Relaxed structures: amorphous P0.5Y0.5O1.45N0.36 on 4H-SiC

The learned potential PET-MAD made the insulator by melting and quenching. DFT then relaxed each cell, the stacks only partly.

A cell of the glass alone (N14O55P19Y19), relaxed in r2SCAN:
107
Lattice="11.5567 0.0072 0.1536 0.0072 11.0304 0.2728 0.1536 0.2728 11.7876" pbc="T T T"
O 11.21 2.468 0.217
Y 3.167 0.791 0.588
O 4.459 2.678 0.571
Y 10.835 4.851 0.618
Y 5.925 9.217 0.581
O 2.362 9.55 0.75
P 0.811 9.822 0.701
N 0.775 0.348 0.815
O 8.929 3.585 1.115
P 7.976 4.795 1.358
P 11.141 1.29 1.485
O 8.95 5.999 1.487
O 9.772 0.758 1.584
P 2.45 5.475 1.563
O 2.483 7.018 1.754
O 0.039 9.017 1.771
N 1.084 4.765 1.873
O 7.326 9.317 2.164
Y 5.316 3.392 2.356
Y 9.275 8.233 2.36
O 3.53 4.812 2.536
O 4.576 10.44 2.522
O 0.039 2.079 2.583
O 7.088 4.639 2.571
O 3.439 1.514 2.841
O 6.838 1.871 3.27
Y 1.486 8.18 3.336
Y 1.87 3.223 3.427
P 3.726 11.068 3.662
N 2.265 10.365 3.81
Y 7.051 10.481 3.941
O 9.066 3.102 4.018
O 9.156 9.713 4.133
O 8.272 7.032 4.173
N 10.942 7.872 4.331
P 7.841 2.31 4.358
O 4.742 3.474 4.54
O 5.845 6.454 4.495
O 1.371 1.362 4.895
O 2.616 7.438 4.93
O 8.313 1.012 5.038
P 6.991 7.29 5
P 10.336 9.184 5.009
O 4.527 11.096 4.955
Y 10.586 1.796 5.087
Y 3.881 5.726 5.148
O 6.597 8.763 5.096
N 11.318 10.507 5.081
P 1.319 10.84 5.07
N 2.064 4.361 5.284
O 7.068 3.203 5.425
O 11.05 4.249 5.542
P 5.525 3.21 5.836
Y 9.862 6.321 5.773
P 0.817 4.65 6.174
O 1.927 10.209 6.343
O 7.44 6.857 6.45
O 9.779 8.748 6.407
O 5.193 1.929 6.513
O 0.568 6.174 6.583
O 5.363 4.424 6.716
Y 3.615 0.484 6.917
O 4.038 6.623 7.136
Y 2.333 7.899 7.054
O 11.108 1.78 7.219
N 0.797 3.978 7.666
O 1.99 1.646 7.809
P 0.667 2.392 7.888
Y 5.915 6.16 7.979
N 9.558 6.182 8.004
O 3.768 9.349 7.963
Y 8.611 8.405 8.363
O 6.11 8.547 8.504
O 8.586 10.618 8.764
O 7.841 4.268 8.892
N 5.201 10.993 8.914
P 4.93 9.394 8.984
Y 11.634 5.928 9.1
O 1.871 7.227 9.109
P 8.796 5.474 9.21
O 0.158 2.287 9.431
O 4.922 2.377 9.481
O 10.532 8.264 9.581
O 7.101 1.334 9.745
P 5.523 1.032 9.76
N 7.722 6.661 9.761
P 8.275 11.17 10.127
O 5.388 5.729 10.154
N 9.838 4.931 10.319
O 4.432 8.926 10.371
O 9.32 0.995 10.499
O 0.943 4.441 10.541
P 0.943 2.906 10.672
Y 3.913 3.966 10.674
Y 8.598 3.135 10.754
N 2.347 2.344 10.888
P 6.661 6.231 10.942
Y 2.465 7.878 11.029
P 10.947 8.432 11.047
N 0.586 9.519 11.026
O 7.582 10.102 10.96
O 5.191 0.456 11.165
O 11.683 7.061 11.432
N 7.177 4.961 11.811
O 3.114 5.694 11.871
O 6.303 7.393 11.86
O 9.767 8.656 11.956

A cell of the glass alone (N14O55P19Y19), relaxed in r2SCAN:
107
Lattice="11.241 -0.0137 -0.117 -0.0137 11.1072 0.1372 -0.117 0.1372 11.5906" pbc="T T T"
O 6.219 2.519 0.001
O 8.752 4.314 0.127
P 5.549 9.278 0.172
P 7.617 5.251 0.442
Y 0.036 9.256 0.579
O 1.887 10.739 0.62
Y 2.238 2.031 0.853
O 0.795 3.88 0.9
O 8.429 6.667 0.881
O 5.373 7.938 0.943
P 3.009 9.711 1.008
O 2.29 8.349 1.205
N 6.101 10.491 1.186
N 10.826 5.945 1.365
O 4.219 1.319 1.462
O 6.67 4.943 1.55
Y 3.874 6.513 1.687
O 10.235 10.904 1.683
P 4.998 0.076 2.038
P 0.478 4.759 2.149
P 9.578 6.663 2.06
Y 5.88 2.91 2.219
O 9.847 8.164 2.247
Y 8.006 0.341 2.41
N 3.752 10.101 2.418
O 0.967 1.277 2.514
O 1.822 5.281 2.714
P 0.036 0.123 2.778
O 7.987 2.459 2.76
N 5.817 0.735 3.223
O 11.004 4.012 3.156
O 0.769 9.877 3.159
N 4.42 4.48 3.276
O 9.016 6.019 3.292
O 5.695 6.763 3.575
O 3.274 7.379 3.821
N 10.309 0.303 3.936
Y 8.958 3.843 4.17
P 5.456 5.214 4.223
O 7.818 10.083 4.204
Y 9.626 9.082 4.418
Y 2.702 9.593 4.379
O 6.763 4.519 4.502
P 4.612 7.353 4.67
Y 2.589 4.664 4.819
O 2.774 2.491 5.155
O 3.689 0.184 5.342
N 4.834 8.729 5.335
O 1.282 0.42 5.381
P 10.912 0.646 5.384
Y 6.118 10.987 5.383
N 4.627 5.903 5.506
O 0.051 7.867 5.597
O 7.931 1.478 5.739
O 10.682 2.097 5.714
P 2.669 1.191 5.917
O 8.339 7.962 5.947
O 9.718 4.819 6.065
O 10.374 10.65 6.444
O 2.263 8.786 6.49
N 1.757 6.287 6.691
P 1.122 7.791 6.701
O 1.576 3.843 7.017
O 6.019 1.312 7.211
P 7.522 1.776 7.198
P 7.543 8.379 7.189
O 6.649 9.597 7.17
Y 9.781 6.562 7.251
O 2.6 1.19 7.407
Y 10.187 3.278 7.503
Y 4.425 8.323 7.632
N 7.886 3.21 7.745
O 6.736 7.178 7.701
P 1.508 5.128 7.775
N 0.274 8.064 8.065
O 8.179 0.657 8.201
O 8.654 8.632 8.244
O -0.064 1.29 8.451
O 0.124 5.224 8.486
O 4.308 10.234 8.456
Y 6.759 4.955 8.686
Y 9.988 10.422 8.805
O 2.513 5.122 9.012
O 4.671 6.392 8.951
O 8.931 5.914 9.168
N 2.623 7.716 9.229
Y 6.066 11.186 9.251
O 5.257 3.683 9.471
P 1.09 8.114 9.481
Y 2.776 11.18 9.57
P 3.344 6.35 9.693
P -0.018 1.722 9.939
O 10.552 3.089 9.864
O 0.994 9.627 9.883
O 4.498 1.415 10.073
Y 7.967 7.875 10.311
O 1.458 1.851 10.351
N 6.36 9.32 10.477
O 10.509 0.605 10.572
O 0.398 7.283 10.565
P 4.887 2.825 10.674
Y 10.526 5.172 10.681
O 9.583 9.19 10.662
O 6.784 5.909 10.79
O 3.35 6.098 11.167
N 3.891 9.894 11.347
O 3.696 3.398 11.447

A cell of the glass alone (N14O55P19Y19), relaxed in r2SCAN:
107
Lattice="11.7963 0.0512 0.3162 0.0512 11.3686 -0.1655 0.3162 -0.1655 11.8177" pbc="T T T"
O 0.568 2.254 0.194
O 8.568 6.853 0.174
O 1.769 6.393 0.341
P 2.108 2.384 0.389
Y 0.038 4.651 0.495
O 5.034 9.943 0.499
O 2.263 3.89 0.614
P 6.491 9.882 1.141
Y 4.802 0.812 1.179
N 7.103 11.328 1.225
Y 3.672 5.633 1.301
O 9.467 1.442 1.417
P 9.514 2.981 1.447
O 5.578 4.382 1.441
O 10.698 6.489 1.446
O 2.695 1.573 1.537
P 9.383 7.213 1.508
O 9.496 8.724 1.748
O 8.168 3.385 2.097
O 10.607 3.564 2.412
O 5.136 6.867 2.474
N 6.516 9.083 2.545
O 8.474 6.69 2.635
Y 7.801 1.21 3.119
O 2.874 4.61 3.061
Y 6.927 5.059 3.115
O 5.313 1.112 3.336
P 5.454 8.144 3.294
O 4.164 8.847 3.716
O 8.66 10.808 3.893
N 11.517 1.133 4.001
Y 8.453 8.723 4.006
P 1.153 1.191 4.164
O 1.433 2.869 4.176
O 6.492 2.96 4.334
P 2.767 3.766 4.273
P 5.261 2.068 4.542
N 6.379 7.671 4.599
Y 10.59 3.487 4.717
O 5.372 5.313 4.732
N 2.246 0.351 4.84
N 3.869 2.793 4.756
O 8.399 4.931 4.823
O 1.844 7.131 4.769
O 8.945 2.065 4.9
Y 2.497 9.304 5.094
Y 10.003 0.251 5.54
O 2.473 4.726 5.491
N 11.685 5.36 5.521
P 1.252 5.961 5.533
P 5.736 6.533 5.561
O 0.421 9.562 5.739
O 5.468 1.324 5.884
O 9.794 9.315 5.902
P 8.381 5.48 6.276
O 9.201 6.753 6.367
O 4.569 7.001 6.404
O 11.199 2.201 6.575
O 6.858 6.005 6.571
Y 3.209 1.492 6.742
Y 7.546 2.384 6.706
P 10.96 9.349 6.904
O 3.264 10.125 6.973
O 1.457 6.186 7.074
N 8.865 4.357 7.283
N 8.71 0.661 7.396
Y 3.552 5.374 7.575
Y 10.847 5.846 7.682
O 3.937 3.266 7.797
O 11.191 8.091 7.774
O 1.186 1.801 7.971
N 10.845 10.553 7.99
P 11.527 2.406 8.056
O 11.451 3.859 8.501
P 3.5 10.433 8.468
P 9.617 0.282 8.618
O 4.066 0.497 8.599
O 7.013 2.751 8.798
O 5.38 6.206 9.021
N 10.54 1.631 9.125
O 4.458 9.486 9.154
O 2.116 10.506 9.162
Y 5.005 2.362 9.55
Y 8.844 3.635 9.635
Y 11.955 9.153 9.715
N 3.079 5.737 9.788
O 9.735 5.894 9.773
O 7.814 7.436 9.794
O 8.973 11.188 9.758
Y 0.79 0.919 10.116
O 1.573 7.754 10.222
O 0.612 5.415 10.347
P 4.619 5.77 10.262
Y 5.958 8.417 10.352
P 9.123 7.114 10.463
P 1.823 6.314 10.621
O 10.066 8.32 10.562
O 2.996 1.7 10.861
N 4.956 4.352 10.911
O 11.505 10.744 11.051
O 7.53 4.206 11.316
O 4.842 6.841 11.393
N 5.924 2.125 11.674
P 6.19 3.669 11.805
O 7.586 8.994 11.815
Y 9.433 10.534 11.807
O 10.16 3.436 11.897

A cell of the glass alone (N14O55P19Y19), relaxed in r2SCAN:
107
Lattice="11.2879 0.2089 -0.1114 0.2089 11.42 -0.3239 -0.1114 -0.3239 11.1496" pbc="T T T"
Y 2.301 7.081 -0.181
O 1.877 0.05 0.043
O 0.963 5.485 0.081
Y 3.451 1.606 0.344
N 8.769 7.157 0.37
O 1.431 9.157 0.414
P 9.228 8.718 0.458
O 8.344 1.878 0.616
Y 6.828 3.505 0.687
Y 6.244 8.005 0.741
Y 7.079 11.473 0.677
O 10.421 0.564 0.885
O 8.708 4.736 0.969
O 7.987 9.44 1.027
O 4.115 7.677 1.155
O 5.561 1.746 1.265
O 10.387 8.942 1.378
Y 11.326 4.378 1.471
P 9.458 1.49 1.639
P 8.707 6.115 1.62
O 5.566 10.041 1.803
O 2.065 2.828 2.04
O 10.16 2.633 2.32
O 7.397 6.462 2.353
O 1.993 7.44 2.351
O 3.629 0.474 2.507
O 9.974 6.172 2.496
O 5.884 3.981 2.556
P 3.446 7.911 2.553
N 8.454 0.675 2.679
Y 0.775 9.437 2.651
P 4.453 10.606 2.745
N 3.288 9.491 2.913
Y 5.078 2.176 3.501
P 1.865 2.989 3.584
N 4.348 7.038 3.564
O 10.695 11.242 3.695
N 1.067 4.343 3.908
O 5.209 11.087 4.038
P 8.994 0.23 4.104
O 1.326 1.693 4.215
Y 6.545 5.127 4.17
O 3.278 3.214 4.272
N 8.597 4.23 4.393
O 8.255 10.703 4.46
Y 10.453 5.541 4.627
O 0.209 8.423 4.607
O 7.052 7.88 5.047
O 9.103 1.528 5.093
P 4.226 7.26 5.132
O 5.915 3.11 5.235
P 9.077 3.184 5.432
O 4.647 8.664 5.623
O 10.604 3.332 5.676
O 2.789 7.09 5.713
O 1.92 9.908 5.737
Y 6.495 10.085 5.7
Y 2.513 4.796 5.759
N 5.002 5.966 5.806
Y 0.187 0.985 5.913
O 9.212 6.911 5.882
P 0.592 9.163 5.881
O 10.845 10.436 6.248
P 7.895 7.541 6.267
O 0.488 5.662 6.593
N 8.316 3.219 6.848
O 8.125 8.901 7.013
N 0.735 8.21 7.215
Y 6.019 2.661 7.288
N 7.11 6.575 7.349
O 7.039 0.449 7.358
O 1.713 0.933 7.447
P 5.509 6.205 7.359
Y 3.215 8.866 7.388
O 2.076 3.432 7.465
P 0.443 6.715 7.716
O 4.028 1.861 7.8
O 5.204 10.053 7.869
O 4.612 7.245 8.013
P 2.545 2.049 8.139
Y 10.036 9.389 8.13
O 10.399 2.306 8.211
N 5.381 4.791 8.164
P 8.997 2.981 8.28
O 10.354 6.982 8.328
O 9.145 0.022 8.84
P 7.706 0.582 8.772
O 1.474 6.277 8.756
O 9.291 4.346 8.977
N 7.818 2.185 9.091
Y 8.417 6.267 9.29
P 5.65 10.295 9.326
Y 0.659 3.939 9.432
O 0.422 9.97 9.469
N 7.014 11.184 9.483
O 2.703 8.96 9.588
N 2.106 2.144 9.676
P 5.089 4.862 9.769
Y 11.162 1.04 10.041
O 9.261 8.709 10.116
O 5.95 8.982 10.096
O 4.61 11.072 10.128
O 3.787 5.504 10.169
O 5.154 3.418 10.29
O 6.297 5.668 10.44
P 1.644 9.739 10.379
O 10.994 2.948 10.838

A cell of the glass alone (N14O55P19Y19), relaxed in r2SCAN:
107
Lattice="11.43 -0.0536 -0.0382 -0.0536 11.4558 0.3578 -0.0382 0.3578 11.682" pbc="T T T"
O 2.209 8.706 0.312
Y 8.784 8.696 0.515
P 10.004 0.767 0.71
N 8.47 1.326 0.909
O 7.243 10.369 0.852
O 2.527 1.53 1.443
P 11.272 7.218 1.431
O 4.971 2.153 1.46
O 0.709 6.02 1.52
O 11.068 1.422 1.612
O 3.237 4.597 1.579
O 6.95 3.858 1.678
Y 2.855 7.049 1.84
N 9.593 10.744 1.801
O 9.798 7.008 1.888
Y 1.974 10.413 1.922
P 7.964 11.313 1.899
Y 8.813 4.884 2.012
O 7.087 7.836 1.97
P 3.864 1.452 2.231
Y 0.951 3.287 2.34
O 5.05 6.428 2.311
Y 5.473 9.741 2.297
O 0.578 8.321 2.359
O 3.364 8.966 2.675
Y 5.198 4.147 2.772
O 4.035 11.409 2.787
O 10.484 3.986 2.873
P 6.305 7.032 3.017
N 7.092 11.298 3.202
O 3.752 2.143 3.606
N 7.131 5.793 3.611
Y 10.637 0.306 3.698
O 1.168 10.854 3.808
O 5.81 8.075 4.041
O 2.443 6.72 4.094
O 0.671 1.959 4.161
O 1.389 4.483 4.282
O 9.31 1.9 4.524
Y 1.192 8.636 4.612
Y 7.461 1.004 4.775
O 6.354 3.622 4.79
O 3.86 4.763 4.763
P 2.458 5.389 4.846
O 10.616 9.453 4.885
Y 2.361 0.599 5.004
P 7.207 4.958 5.026
Y 10.68 3.511 5.108
O 8.639 4.606 5.27
O 8.364 8.518 5.45
O 9.021 10.99 5.719
P 9.415 9.521 5.82
N 2.451 9.769 5.918
O 6.457 5.716 6.131
O 0.534 7.47 6.29
Y 6.409 8.039 6.26
O 2.24 5.63 6.386
O 6.473 10.715 6.36
Y 4.645 3.498 6.483
O 5.968 1.601 6.616
O 2.561 2.61 6.63
O 11.201 5.087 6.651
O 1.248 0.538 6.85
P 3.641 9.801 6.862
P 0.779 6.183 7.03
N 4.064 11.355 7.024
O 0.006 2.597 7.339
N 4.593 8.682 7.327
O 9.832 9.187 7.305
P 5.629 11.547 7.345
P 1.395 1.923 7.46
O 7.204 8.207 8.319
O 4.868 4.271 8.447
O 1.115 6.386 8.492
O 9.958 11.342 8.6
P 10.168 9.858 8.728
O 1.796 1.935 8.943
N 6.005 11.195 8.881
Y 9.876 1.909 9.015
O 9.124 4.023 9.103
O 0.152 9.508 9.081
P 6.364 0.973 9.517
N 8.785 6.529 9.453
O 5.093 6.555 9.528
P 8.128 7.96 9.529
Y 5.284 8.791 9.542
N 7.747 1.627 9.652
P 5.234 5.082 9.694
N 3.094 9.368 9.67
N 9.141 9.186 9.782
O 6.792 4.698 9.996
P 8.501 5.089 9.958
Y 1.317 7.963 10.021
N 5.217 1.543 10.398
Y 3.09 2.074 10.662
O 7.214 8.121 10.797
O 10.506 1.138 10.972
N 4.447 4.442 10.974
P 3.199 9.905 11.123
O 2.749 6.44 11.329
O 1.96 3.971 11.388
O 8.765 4.81 11.446
O 2.751 11.359 11.513
Y 6.737 2.946 11.605
P 3.074 4.982 11.677
O 11.045 8.149 11.692
O 4.628 9.678 11.736

A cell of the glass alone (N14O55P19Y19), relaxed in r2SCAN:
107
Lattice="11.4289 -0.1524 -0.049 -0.1524 11.3627 -0.1007 -0.049 -0.1007 11.2799" pbc="T T T"
O 2.827 5.851 -0.022
O 5.423 6.027 0.049
P 4.167 5.149 0.102
O 4.718 8.85 0.348
P 0.851 9.195 0.583
O 0.179 5.853 0.677
O 8.11 7.371 0.76
O 0.54 2.018 1.011
Y 3.484 10.758 1.033
Y 10.412 0.224 1.214
O 5.882 0.47 1.239
O 9.603 9.145 1.403
N 0.791 10.55 1.408
Y 1.606 4.149 1.611
O 3.929 4.515 1.605
Y 5.995 7.78 1.558
O 0.887 8.071 1.776
P 9.055 7.811 1.927
P 0.192 6.599 2.052
O 9.294 1.871 2.229
N 10.104 6.732 2.455
O 3.537 1.216 2.605
O 5.919 3.562 2.647
O 5.501 6.081 2.758
P 4.936 4.694 2.987
N 1.135 5.843 3.026
O 8.143 8.015 3.175
O 3.369 9.882 3.153
N 9.82 11.072 3.318
Y 5.721 1.611 3.386
O 1.831 2.863 3.436
O 5.81 9.34 3.421
P 9.223 1.106 3.539
Y 0.385 10.169 3.628
P 2.646 1.655 3.796
O 7.735 0.788 3.894
P 4.421 9.357 4.146
N 4.05 4.551 4.254
O 1.759 0.542 4.401
O 7.598 4.932 4.549
Y 7.923 9.911 4.466
Y 2.682 6.283 4.634
O 4.008 7.955 4.565
O 9.875 1.94 4.692
O 10.884 8.157 4.684
O 3.725 1.837 4.925
O 10.253 4.427 4.874
Y 9.211 6.373 4.852
O 6.238 2.842 5.336
N 4.553 10.366 5.41
P 9.902 3.203 5.687
P 7.197 4.05 5.71
O 1.298 9.596 5.725
O 9.611 10.163 5.865
O 7.575 8.091 6.043
P 0.405 8.368 5.954
O 1.094 7.054 6.11
O 6.98 11.056 6.179
N 8.444 3.251 6.389
Y 4.335 3.532 6.353
Y 2.955 0.131 6.556
O 11.011 2.792 6.632
O 6.347 4.886 6.69
O 3.291 5.65 6.727
P 5.563 10.619 6.693
O 9.375 5.994 7.055
O 10.92 8.466 7.187
P 9.843 9.719 7.28
N 5.099 0.52 7.524
P 7.229 8.433 7.523
N 5.824 9.286 7.631
O 2.769 2.219 7.654
Y 7.197 1.633 7.763
N 8.554 9.275 8.101
N 10.741 10.765 8.089
P 3.019 6.18 8.152
O 5.632 3.08 8.282
Y 0.909 3.268 8.339
O 2.808 10.27 8.297
P 9.523 5.562 8.503
O 2.309 7.51 8.502
O 9.203 1.37 8.634
O 7.054 7.317 8.568
O 10.878 4.802 8.73
O 2.104 5.11 8.754
O 4.402 6.402 8.782
O 8.361 4.738 9.04
Y 6.221 5.096 9.035
P 10.26 0.488 9.216
Y 4.284 1.656 9.408
O 9.792 6.789 9.423
Y 4.224 8.806 9.433
Y 1.168 10.508 9.498
N 0.189 1.416 9.706
Y 0.618 6.554 9.942
O 6.66 1.159 10.186
Y 8.942 8.687 10.343
O 4.737 10.922 10.307
O 9.593 11.036 10.338
O 4.409 3.879 10.447
O 1.584 3.279 10.621
N -0.138 8.719 10.644
N 2.476 0.819 10.827
P 1.244 1.798 10.934
O 7.115 10.161 11.003
P 6.28 -0.044 11.069
O 2.219 9.115 11.131
